Relaxed crystal structures

SbBr2Cl9 (P-1), relaxed in r2SCAN+rVV10:
{"group": "P-1", "cell": {"a": 6.848, "b": 7.702, "c": 7.01, "alpha": 91.55, "beta": 111.95, "gamma": 87.29}, "sites": [["Sb", "1a", 0, 0, 0], ["Br", "2i", 0.5217, 0.6677, 0.7108], ["Cl", "1g", 0, 0.5, 0.5], ["Cl", "2i", 0.1257, 0.7082, 1.0615], ["Cl", "2i", 0.223, 0.0425, 0.8196], ["Cl", "2i", 0.3308, 0.4386, 0.7362], ["Cl", "2i", 0.2744, 0.084, 0.3326]]}

C13Sb2H2Br6 (P-1), relaxed in r2SCAN+rVV10:
{"group": "P-1", "cell": {"a": 4.266, "b": 6.489, "c": 30.531, "alpha": 82.84, "beta": 87.21, "gamma": 72.82}, "sites": [["C", "2i", 0.1662, 0, 0], ["C", "2i", 0.2614, 0.1779, 0.9775], ["C", "2i", 0.5948, 0.1779, 0.9775], ["C", "2i", 0.0233, 0.3552, 0.9551], ["C", "2i", 0.6894, 0.3552, 0.9551], ["C", "2i", 0.1182, 0.5334, 0.9329], ["C", "2i", 0.4501, 0.5334, 0.9329], ["C", "2i", 0.8779, 0.7135, 0.9109], ["C", "2i", 0.5441, 0.7134, 0.9109], ["C", "2i", 0.9704, 0.8927, 0.8892], ["C", "2i", 0.3059, 0.8926, 0.8892], ["C", "2i", 0.727, 0.0674, 0.8675], ["C", "2i", 0.407, 0.0673, 0.8676], ["H", "2i", 0.7905, 0.2066, 0.8506], ["H", "2i", 0.2304, 0.2063, 0.8507], ["Br", "2i", 0.6787, 0.4049, 0.1975], ["Br", "2i", 0.8939, 0.8365, 0.2528], ["Br", "2i", 0.6547, 0.3369, 0.3177], ["Sb", "2i", 0.0639, 0.1776, 0.2578], ["Br", "2i", 0.3712, 0.855, 0.3585], ["Br", "2i", 0.1422, 0.3623, 0.4196], ["Br", "2i", 0.3617, 0.7847, 0.4778], ["Sb", "2i", 0.966, 1.0209, 0.4184]]}

Sb2B9N9HBr3 (C2), relaxed in r2SCAN+rVV10:
{"group": "C2", "cell": {"a": 12.41, "b": 4.345, "c": 26.088, "beta": 98.93}, "sites": [["B", "4c", 0.2119, 0.0001, 0.0132], ["N", "4c", 0.212, 0.3333, 0.0132], ["B", "4c", 0.1359, 0.5001, 0.0395], ["N", "4c", 0.1357, 0.8333, 0.0395], ["B", "4c", 0.0598, 0, 0.0659], ["N", "4c", 0.06, 0.3333, 0.0659], ["B", "4c", 0.9837, 0.5001, 0.092], ["N", "4c", 0.9836, 0.8333, 0.0922], ["B", "4c", 0.907, 0, 0.1183], ["N", "4c", 0.9072, 0.3332, 0.118], ["B", "4c", 0.8307, 0.5, 0.1439], ["N", "4c", 0.8302, 0.8332, 0.1443], ["B", "4c", 0.7541, 0.0007, 0.1706], ["N", "4c", 0.7538, 0.333, 0.1694], ["B", "4c", 0.6821, 0.5002, 0.1976], ["N", "4c", 0.6781, 0.8323, 0.1979], ["B", "4c", 0.607, 0.009, 0.2247], ["N", "4c", 0.6136, 0.328, 0.2256], ["H", "4c", 0.5611, 0.441, 0.2447], ["Br", "4c", 0.4878, 0.8727, 0.2624], ["Br", "4c", 0.7918, 0.8321, 0.3459], ["Sb", "4c", 0.6597, 0.422, 0.378], ["Br", "4c", 0.5224, 0.8261, 0.4055], ["Sb", "4c", 0.8048, 0.4162, 0.4774]]}

Sb5B22N22H2Br7F2 (P1), relaxed in r2SCAN+rVV10:
{"group": "P1", "cell": {"a": 4.338, "b": 7.004, "c": 28.779, "alpha": 86.34, "beta": 95.4, "gamma": 84.24}, "sites": [["B", "1a", 0.0275, 0.919, 0.0105], ["N", "1a", 0.3607, 0.9188, 0.0104], ["B", "1a", 0.567, 0.7542, 0.0309], ["N", "1a", 0.9001, 0.7541, 0.0308], ["B", "1a", 0.1064, 0.5894, 0.0513], ["N", "1a", 0.4396, 0.5893, 0.0512], ["B", "1a", 0.6459, 0.4247, 0.0717], ["N", "1a", -0.0209, 0.4245, 0.0716], ["B", "1a", 0.1854, 0.26, 0.0922], ["N", "1a", 0.5185, 0.2599, 0.0921], ["B", "1a", 0.725, 0.0958, 0.1128], ["N", "1a", 0.0582, 0.0954, 0.1127], ["B", "1a", 0.2644, 0.9307, 0.1332], ["N", "1a", 0.5974, 0.931, 0.1332], ["B", "1a", 0.8036, 0.7661, 0.1533], ["N", "1a", 0.1369, 0.7657, 0.1535], ["B", "1a", 0.3435, 0.6009, 0.1737], ["N", "1a", 0.676, 0.6006, 0.1732], ["B", "1a", -0.1172, 0.4366, 0.1939], ["N", "1a", 0.216, 0.4349, 0.1941], ["B", "1a", 0.4275, 0.2717, 0.2129], ["N", "1a", 0.7495, 0.2763, 0.2134], ["H", "1a", -0.11, 0.1598, 0.2277], ["F", "1a", 0.3287, 0.1072, 0.2303], ["B", "1a", 0.488, 0.0838, 0.9901], ["N", "1a", 0.8212, 0.0836, 0.99], ["B", "1a", 0.9486, 0.2487, 0.9698], ["N", "1a", 0.2817, 0.2485, 0.9697], ["B", "1a", 0.4091, 0.4135, 0.9494], ["N", "1a", 0.7423, 0.4134, 0.9493], ["B", "1a", 0.8696, 0.5782, 0.929], ["N", "1a", 0.2028, 0.578, 0.9289], ["B", "1a", 0.3301, 0.7426, 0.9083], ["N", "1a", 0.6633, 0.7425, 0.9083], ["B", "1a", 0.7904, 0.907, 0.8877], ["N", "1a", 0.1236, 0.9066, 0.8875], ["B", "1a", 0.2513, 0.0719, 0.8673], ["N", "1a", 0.5844, 0.0715, 0.8673], ["B", "1a", 0.7121, 0.2372, 0.8476], ["N", "1a", 1.045, 0.2373, 0.8473], ["B", "1a", 0.1733, 0.4028, 0.8275], ["N", "1a", 0.5062, 0.4035, 0.8282], ["B", "1a", 0.6332, 0.5671, 0.8073], ["N", "1a", 0.9657, 0.5688, 0.8071], ["B", "1a", 1.1003, 0.7305, 0.7874], ["N", "1a", 0.4229, 0.7253, 0.7865], ["H", "1a", 0.5065, 0.8422, 0.7722], ["F", "1a", 0.9246, 0.8926, 0.7687], ["Br", "1a", -0.1041, 0.7817, 0.2793], ["Br", "1a", 0.027, 0.2855, 0.3387], ["Br", "1a", 0.978, 0.7447, 0.4078], ["Sb", "1a", 0.2725, 0.5986, 0.3437], ["Br", "1a", 0.6144, 0.3367, 0.4505], ["Sb", "1a", 0.2556, 0.0999, 0.49], ["Br", "1a", 0.7238, 0.8509, 0.5282], ["Sb", "1a", 0.23, 0.3835, 0.5585], ["Sb", "1a", 0.7935, 0.2039, 0.6127], ["Br", "1a", 1.2272, 0.715, 0.6487], ["Sb", "1a", 0.8453, 0.4706, 0.6843], ["Br", "1a", 0.3471, 0.2209, 0.7176]]}

Sb4B19O2N17Br5F (P1), relaxed in r2SCAN+rVV10:
{"group": "P1", "cell": {"a": 4.323, "b": 7.035, "c": 22.412, "alpha": 88.33, "beta": 86.2, "gamma": 84.21}, "sites": [["B", "1a", 0.5, 0, 0], ["N", "1a", 0.8335, -0.0003, -0.0001], ["B", "1a", 0.0173, 0.8398, 0.0259], ["N", "1a", 0.3509, 0.8396, 0.0258], ["B", "1a", 0.5346, 0.68, 0.052], ["N", "1a", 0.8681, 0.6795, 0.0519], ["B", "1a", 0.0517, 0.5197, 0.078], ["N", "1a", 0.3852, 0.5202, 0.0782], ["B", "1a", 0.5691, 0.36, 0.104], ["N", "1a", 0.9026, 0.3596, 0.104], ["B", "1a", 0.0863, 0.1994, 0.1301], ["N", "1a", 0.4197, 0.1999, 0.1297], ["B", "1a", 0.6034, 0.0412, 0.1558], ["N", "1a", 0.9371, 0.0379, 0.1554], ["B", "1a", 0.1203, 0.8794, 0.1819], ["N", "1a", 0.4538, 0.8812, 0.1817], ["B", "1a", 0.6357, 0.7231, 0.208], ["N", "1a", 0.9715, 0.7163, 0.2084], ["B", "1a", 0.1719, 0.5666, 0.2349], ["O", "1a", 0.4849, 0.5734, 0.232], ["Br", "1a", 0.0401, 0.3428, 0.2782], ["B", "1a", 0.9826, 0.1601, 0.9741], ["N", "1a", 0.3161, 0.16, 0.9741], ["B", "1a", 0.4654, 0.3199, 0.9479], ["N", "1a", 0.7988, 0.32, 0.948], ["B", "1a", 0.9482, 0.4794, 0.9216], ["N", "1a", 0.2819, 0.479, 0.9214], ["B", "1a", 0.431, 0.6389, 0.8951], ["N", "1a", 0.7651, 0.638, 0.8947], ["B", "1a", 0.9143, 0.7991, 0.8691], ["N", "1a", 0.2472, 0.799, 0.8695], ["B", "1a", 0.3962, 0.9596, 0.8442], ["N", "1a", 0.7294, 0.9603, 0.844], ["B", "1a", 0.8776, 0.1215, 0.8191], ["N", "1a", 0.2112, 0.1225, 0.8201], ["B", "1a", 0.3578, 0.2835, 0.7949], ["N", "1a", 0.6927, 0.2854, 0.7941], ["B", "1a", 0.8583, 0.442, 0.7712], ["O", "1a", 0.175, 0.4356, 0.7714], ["F", "1a", 0.7103, 0.6006, 0.7491], ["Br", "1a", 0.636, 0.9427, 0.3424], ["Sb", "1a", 0.2381, 0.7118, 0.3937], ["Br", "1a", 0.6702, 0.4759, 0.4431], ["Sb", "1a", 0.1297, 0.01, 0.4806], ["Sb", "1a", 0.6319, 0.8448, 0.5506], ["Br", "1a", 0.0814, 0.3772, 0.5937], ["Sb", "1a", 0.5164, 0.1333, 0.6399], ["Br", "1a", 0.1211, 0.8951, 0.6856]]}

SbBr (P21/m), relaxed in r2SCAN+rVV10:
{"group": "P2_1/m", "cell": {"a": 7.174, "b": 4.106, "c": 9.406, "beta": 107.15}, "sites": [["Sb", "2e", 0.0465, 0.25, 0.4105], ["Sb", "2e", 0.6666, 0.25, 0.1916], ["Br", "2e", 0.1518, 0.25, 0.9302], ["Br", "2e", 0.517, 0.25, 0.6863]]}

Sb5B24O2N22Br6F (P1), relaxed in r2SCAN+rVV10:
{"group": "P1", "cell": {"a": 4.322, "b": 7.021, "c": 28.576, "alpha": 90.64, "beta": 92.84, "gamma": 84.66}, "sites": [["B", "1a", 0.5151, 0.9213, 0.0099], ["N", "1a", 0.8486, 0.9211, 0.0098], ["B", "1a", 0.0458, 0.7635, 0.0303], ["N", "1a", 0.3793, 0.7633, 0.0302], ["B", "1a", 0.5764, 0.6057, 0.0506], ["N", "1a", 0.9099, 0.6055, 0.0505], ["B", "1a", 0.1071, 0.4478, 0.071], ["N", "1a", 0.4406, 0.4476, 0.0709], ["B", "1a", 0.6377, 0.2902, 0.0914], ["N", "1a", 0.9713, 0.2898, 0.0913], ["B", "1a", 0.1683, 0.1323, 0.1118], ["N", "1a", 0.5019, 0.1327, 0.1119], ["B", "1a", 0.6992, 0.975, 0.1325], ["N", "1a", 0.0326, 0.9748, 0.1323], ["B", "1a", 0.2295, 0.8173, 0.1529], ["N", "1a", 0.5629, 0.8176, 0.1528], ["B", "1a", 0.7601, 0.66, 0.173], ["N", "1a", 0.0934, 0.6588, 0.1729], ["B", "1a", 0.2899, 0.5013, 0.1932], ["N", "1a", 0.6239, 0.5004, 0.1925], ["B", "1a", 0.8195, 0.3429, 0.2129], ["N", "1a", 0.1549, 0.3407, 0.2134], ["B", "1a", 0.3683, 0.1853, 0.231], ["O", "1a", 0.6828, 0.1922, 0.2309], ["F", "1a", 0.2701, 0.0259, 0.247], ["B", "1a", 0.9844, 0.0791, 0.9895], ["N", "1a", 0.3179, 0.0789, 0.9894], ["B", "1a", 0.4538, 0.237, 0.9692], ["N", "1a", 0.7873, 0.2368, 0.9691], ["B", "1a", 0.9231, 0.3948, 0.9489], ["N", "1a", 0.2566, 0.3947, 0.9488], ["B", "1a", 0.3924, 0.5526, 0.9284], ["N", "1a", 0.7259, 0.5524, 0.9284], ["B", "1a", 0.8618, 0.7099, 0.9079], ["N", "1a", 0.1952, 0.71, 0.9078], ["B", "1a", 0.331, 0.8677, 0.8874], ["N", "1a", 0.6646, 0.8669, 0.8872], ["B", "1a", 0.8003, 0.0254, 0.8671], ["N", "1a", 0.134, 0.0251, 0.8668], ["B", "1a", 0.27, 0.1845, 0.847], ["N", "1a", 0.6033, 0.1837, 0.8472], ["B", "1a", 0.7396, 0.3407, 0.827], ["N", "1a", 0.0724, 0.3441, 0.8274], ["B", "1a", 0.208, 0.4996, 0.8063], ["N", "1a", 0.5421, 0.4982, 0.8066], ["B", "1a", 0.6765, 0.6543, 0.7862], ["N", "1a", 0.0099, 0.6598, 0.7852], ["B", "1a", 0.1668, 0.8086, 0.7654], ["O", "1a", 0.4812, 0.8038, 0.768], ["Br", "1a", 0.9715, 0.0323, 0.732], ["Br", "1a", 0.8212, 0.7306, 0.2954], ["Br", "1a", 0.8881, 0.2758, 0.3629], ["Br", "1a", 0.8098, 0.7899, 0.4214], ["Sb", "1a", 0.1486, 0.5863, 0.3644], ["Br", "1a", 0.3921, 0.4319, 0.4758], ["Sb", "1a", 0.367, 0.0813, 0.4992], ["Sb", "1a", 0.8799, 0.1225, 0.567], ["Sb", "1a", 0.9633, 0.7112, 0.5745], ["Sb", "1a", 0.4732, 0.7759, 0.6413], ["Br", "1a", 0.4969, 0.4399, 0.6767]]}

Sb5B24O2N22Br6F (P1), relaxed in rev-vdW-DF2:
{"group": "P1", "cell": {"a": 4.34, "b": 7.037, "c": 28.58, "alpha": 91.12, "beta": 93.02, "gamma": 84.67}, "sites": [["B", "1a", 0.5151, 0.9213, 0.0099], ["N", "1a", 0.8486, 0.921, 0.0098], ["B", "1a", 0.046, 0.7638, 0.0303], ["N", "1a", 0.3795, 0.7636, 0.0302], ["B", "1a", 0.5769, 0.6063, 0.0507], ["N", "1a", 0.9104, 0.606, 0.0506], ["B", "1a", 0.1079, 0.4487, 0.0711], ["N", "1a", 0.4413, 0.4485, 0.071], ["B", "1a", 0.6388, 0.2914, 0.0916], ["N", "1a", 0.9723, 0.2909, 0.0914], ["B", "1a", 0.1696, 0.1337, 0.112], ["N", "1a", 0.5032, 0.1339, 0.112], ["B", "1a", 0.7007, 0.9766, 0.1326], ["N", "1a", 0.0341, 0.9763, 0.1324], ["B", "1a", 0.2314, 0.8193, 0.1532], ["N", "1a", 0.5647, 0.8195, 0.153], ["B", "1a", 0.7622, 0.6625, 0.1734], ["N", "1a", 0.0955, 0.6612, 0.1733], ["B", "1a", 0.2923, 0.5045, 0.1939], ["N", "1a", 0.6262, 0.5038, 0.1932], ["B", "1a", 0.8222, 0.3471, 0.2139], ["N", "1a", 0.1576, 0.3446, 0.2143], ["B", "1a", 0.3711, 0.1904, 0.2326], ["O", "1a", 0.6858, 0.1971, 0.2323], ["F", "1a", 0.2733, 0.032, 0.2496], ["B", "1a", 0.9842, 0.0788, 0.9895], ["N", "1a", 0.3177, 0.0786, 0.9894], ["B", "1a", 0.4533, 0.2364, 0.9691], ["N", "1a", 0.7867, 0.2361, 0.969], ["B", "1a", 0.9223, 0.3939, 0.9487], ["N", "1a", 0.2558, 0.3938, 0.9486], ["B", "1a", 0.3914, 0.5514, 0.9283], ["N", "1a", 0.7248, 0.5512, 0.9282], ["B", "1a", 0.8604, 0.7085, 0.9077], ["N", "1a", 0.1939, 0.7085, 0.9076], ["B", "1a", 0.3294, 0.8661, 0.8872], ["N", "1a", 0.663, 0.8653, 0.8869], ["B", "1a", 0.7985, 0.0234, 0.8668], ["N", "1a", 0.1321, 0.0232, 0.8665], ["B", "1a", 0.2679, 0.1821, 0.8466], ["N", "1a", 0.6012, 0.1813, 0.8468], ["B", "1a", 0.7372, 0.3379, 0.8265], ["N", "1a", 0.07, 0.3411, 0.8268], ["B", "1a", 0.2053, 0.4966, 0.8058], ["N", "1a", 0.5393, 0.4951, 0.806], ["B", "1a", 0.6735, 0.6509, 0.7855], ["N", "1a", 0.0069, 0.6563, 0.7845], ["B", "1a", 0.1631, 0.8048, 0.7646], ["O", "1a", 0.4779, 0.8005, 0.7672], ["Br", "1a", 0.9672, 0.0272, 0.7306], ["Br", "1a", 0.8277, 0.7286, 0.298], ["Br", "1a", 0.8799, 0.2733, 0.365], ["Br", "1a", 0.7995, 0.7942, 0.4244], ["Sb", "1a", 0.1523, 0.5832, 0.3682], ["Br", "1a", 0.394, 0.4345, 0.4771], ["Sb", "1a", 0.3574, 0.0805, 0.5002], ["Sb", "1a", 0.8711, 0.123, 0.5689], ["Sb", "1a", 0.9551, 0.7075, 0.5726], ["Sb", "1a", 0.4662, 0.7708, 0.6404], ["Br", "1a", 0.4855, 0.4312, 0.6754]]}

Sb5B24O2N22Br6F (P1), relaxed in r2SCAN+rVV10:
{"group": "P1", "cell": {"a": 4.321, "b": 6.14, "c": 33.138, "alpha": 88.24, "beta": 91.1, "gamma": 75.95}, "sites": [["B", "1a", 0.5315, 0.9114, 0.0105], ["N", "1a", 0.8649, 0.9116, 0.0105], ["B", "1a", 0.0966, 0.7314, 0.0312], ["N", "1a", 0.43, 0.7317, 0.0312], ["B", "1a", 0.6617, 0.5513, 0.0518], ["N", "1a", 0.9952, 0.5516, 0.0518], ["B", "1a", 0.2269, 0.3712, 0.0724], ["N", "1a", 0.5603, 0.3715, 0.0724], ["B", "1a", 0.792, 0.1911, 0.093], ["N", "1a", 0.1254, 0.1913, 0.0931], ["B", "1a", 0.357, 0.0113, 0.1138], ["N", "1a", 0.6905, 0.0113, 0.1137], ["B", "1a", 0.9218, 0.832, 0.1345], ["N", "1a", 0.2552, 0.8324, 0.1347], ["B", "1a", 0.4865, 0.6526, 0.1556], ["N", "1a", 0.8199, 0.6538, 0.1557], ["B", "1a", 0.052, 0.473, 0.1761], ["N", "1a", 0.3853, 0.4722, 0.176], ["B", "1a", 0.6169, 0.2905, 0.1961], ["N", "1a", 0.9509, 0.2912, 0.1961], ["B", "1a", 0.1822, 0.1071, 0.2154], ["N", "1a", 0.5182, 0.103, 0.2152], ["B", "1a", 0.7663, 0.9239, 0.2329], ["O", "1a", 0.0787, 0.9336, 0.2334], ["F", "1a", 0.7048, 0.7385, 0.2489], ["B", "1a", 0.9664, 0.0914, 0.9898], ["N", "1a", 0.2998, 0.0917, 0.9899], ["B", "1a", 0.4013, 0.2714, 0.9692], ["N", "1a", 0.7347, 0.2717, 0.9692], ["B", "1a", 0.8362, 0.4515, 0.9486], ["N", "1a", 0.1696, 0.4518, 0.9486], ["B", "1a", 0.2711, 0.6316, 0.9279], ["N", "1a", 0.6045, 0.6317, 0.928], ["B", "1a", 0.706, 0.8114, 0.9073], ["N", "1a", 0.0394, 0.8119, 0.9073], ["B", "1a", 0.1409, 0.9914, 0.8865], ["N", "1a", 0.4744, 0.9915, 0.8866], ["B", "1a", 0.5758, 0.1712, 0.8659], ["N", "1a", 0.9093, 0.1715, 0.8658], ["B", "1a", 0.0106, 0.3518, 0.8452], ["N", "1a", 0.3443, 0.351, 0.8453], ["B", "1a", 0.4458, 0.5301, 0.8246], ["N", "1a", 0.7783, 0.5328, 0.8247], ["B", "1a", 0.8797, 0.7113, 0.8038], ["N", "1a", 0.2136, 0.7111, 0.8044], ["B", "1a", 0.3139, 0.8897, 0.7838], ["N", "1a", 0.6469, 0.8938, 0.7826], ["B", "1a", 0.7714, 0.0645, 0.7628], ["O", "1a", 0.0848, 0.0626, 0.7662], ["Br", "1a", 0.5253, 0.3202, 0.7308], ["Br", "1a", 0.2809, 0.4388, 0.2994], ["Br", "1a", 0.5128, 0.8855, 0.3523], ["Br", "1a", 0.303, 0.4104, 0.4129], ["Sb", "1a", 0.6723, 0.255, 0.3557], ["Br", "1a", 0.7373, 0.8981, 0.474], ["Sb", "1a", 0.848, 0.4918, 0.5024], ["Sb", "1a", 0.3294, 0.578, 0.5586], ["Sb", "1a", 0.5555, 0.116, 0.586], ["Sb", "1a", 1.0323, 0.2155, 0.6415], ["Br", "1a", 0.1288, 0.8133, 0.6725]]}

Sb5B24O2N22Br6F (P1), relaxed in r2SCAN+rVV10:
{"group": "P1", "cell": {"a": 4.322, "b": 6.18, "c": 32.483, "alpha": 90.9, "beta": 93.73, "gamma": 74.96}, "sites": [["B", "1a", 0.5315, 0.9114, 0.0105], ["N", "1a", 0.865, 0.9117, 0.0105], ["B", "1a", 0.1067, 0.7357, 0.0316], ["N", "1a", 0.4402, 0.736, 0.0316], ["B", "1a", 0.682, 0.56, 0.0527], ["N", "1a", 1.0155, 0.5603, 0.0527], ["B", "1a", 0.2573, 0.3842, 0.0737], ["N", "1a", 0.5907, 0.3845, 0.0737], ["B", "1a", 0.8325, 0.2084, 0.0947], ["N", "1a", 0.166, 0.2087, 0.0948], ["B", "1a", 0.4077, 0.0331, 0.116], ["N", "1a", 0.7412, 0.033, 0.1158], ["B", "1a", 0.9827, 0.8581, 0.1372], ["N", "1a", 0.3162, 0.8587, 0.1374], ["B", "1a", 0.5577, 0.6832, 0.1587], ["N", "1a", 0.8911, 0.6843, 0.1587], ["B", "1a", 0.1331, 0.5078, 0.1796], ["N", "1a", 0.4665, 0.5072, 0.1796], ["B", "1a", 0.7082, 0.3296, 0.2001], ["N", "1a", 1.042, 0.3303, 0.2], ["B", "1a", 0.2833, 0.1505, 0.2198], ["N", "1a", 0.6194, 0.1462, 0.2195], ["B", "1a", 0.8769, 0.9711, 0.2376], ["O", "1a", 0.1891, 0.9811, 0.2383], ["F", "1a", 0.8249, 0.7889, 0.2539], ["B", "1a", 0.9563, 0.087, 0.9894], ["N", "1a", 0.2897, 0.0873, 0.9894], ["B", "1a", 0.381, 0.2627, 0.9683], ["N", "1a", 0.7145, 0.263, 0.9683], ["B", "1a", 0.8058, 0.4384, 0.9472], ["N", "1a", 0.1392, 0.4387, 0.9473], ["B", "1a", 0.2305, 0.6142, 0.9262], ["N", "1a", 0.564, 0.6144, 0.9262], ["B", "1a", 0.6553, 0.7896, 0.9051], ["N", "1a", -0.0113, 0.7901, 0.9051], ["B", "1a", 0.08, 0.9653, 0.8839], ["N", "1a", 0.4136, 0.9654, 0.884], ["B", "1a", 0.5049, 0.1407, 0.8629], ["N", "1a", 0.8383, 0.141, 0.8627], ["B", "1a", -0.0706, 0.3169, 0.8417], ["N", "1a", 0.2631, 0.3162, 0.8418], ["B", "1a", 0.3545, 0.4912, 0.8207], ["N", "1a", 0.687, 0.4937, 0.8208], ["B", "1a", 0.7781, 0.668, 0.7995], ["N", "1a", 0.1121, 0.6682, 0.8002], ["B", "1a", 0.2022, 0.8422, 0.7791], ["N", "1a", 0.5348, 0.8461, 0.7778], ["B", "1a", 0.6494, 0.0128, 0.7577], ["O", "1a", -0.0362, 0.0113, 0.7611], ["Br", "1a", 0.3879, 0.2625, 0.7252], ["Br", "1a", 0.4275, 0.5013, 0.3056], ["Br", "1a", 0.679, 0.957, 0.3591], ["Br", "1a", 0.4813, 0.494, 0.4213], ["Sb", "1a", 0.8368, 0.3243, 0.3629], ["Br", "1a", 0.8737, -0.0278, 0.4838], ["Sb", "1a", 1.0524, 0.5654, 0.5134], ["Sb", "1a", 0.5576, 0.6256, 0.5727], ["Sb", "1a", 0.3674, 0.1, 0.5746], ["Sb", "1a", 0.8704, 1.165, 0.6338], ["Br", "1a", 0.0457, 0.7576, 0.6646]]}
